Relaxed point defects in ZrHfC (R3m)

Each is one defect in a periodic cell, named by the atoms that it adds and removes. Nearby atoms may have rearranged, and its site needn't be the most stable one. Unless it was free, the lattice is the bulk crystal's, which may come from another functional.

One C vacancy (C15Hf16Zr16), relaxed in r2SCAN:
47
Lattice="6.6218 -3.8231 -5.3149 0 7.6461 -5.3149 6.6218 3.8231 5.3149" pbc="T T T"
Zr 6.622 -1.881 -6.642
Zr 4.97 0.942 -6.6
Zr 8.273 0.942 -6.6
Zr 3.301 3.833 -6.6
Zr 6.622 3.823 -6.639
Zr 9.942 3.833 -6.6
Zr 1.682 6.675 -6.642
Zr 4.953 6.694 -6.6
Zr 8.291 6.694 -6.6
Zr 11.561 6.675 -6.642
C 4.965 -0.952 -5.307
C 8.279 -0.952 -5.307
C 3.31 1.911 -5.306
C 6.622 1.914 -5.308
C 9.933 1.911 -5.306
C 1.658 4.776 -5.307
C 4.968 4.778 -5.308
C 8.275 4.778 -5.308
C 11.586 4.776 -5.307
C 3.315 7.646 -5.307
C 6.622 7.647 -5.306
C 9.929 7.646 -5.307
Hf 6.622 -0.023 -4.114
Hf 4.965 2.867 -4.112
Hf 8.278 2.867 -4.112
Hf 3.291 5.746 -4.114
Hf 6.622 5.736 -4.112
Hf 9.952 5.746 -4.114
Zr 3.292 1.901 -1.279
Zr 6.622 1.909 -1.284
Zr 9.951 1.901 -1.279
Zr 4.964 4.78 -1.284
Zr 8.279 4.78 -1.284
Zr 6.622 7.668 -1.279
C 4.97 2.869 0.008
C 8.274 2.869 0.008
C 6.622 5.731 0.008
Hf 1.668 0.963 1.236
Hf 4.955 0.955 1.209
Hf 8.288 0.955 1.209
Hf 11.576 0.963 1.236
Hf 3.304 3.814 1.209
Hf 6.622 3.823 1.227
Hf 9.939 3.814 1.209
Hf 4.971 6.701 1.209
Hf 8.272 6.701 1.209
Hf 6.622 9.543 1.236
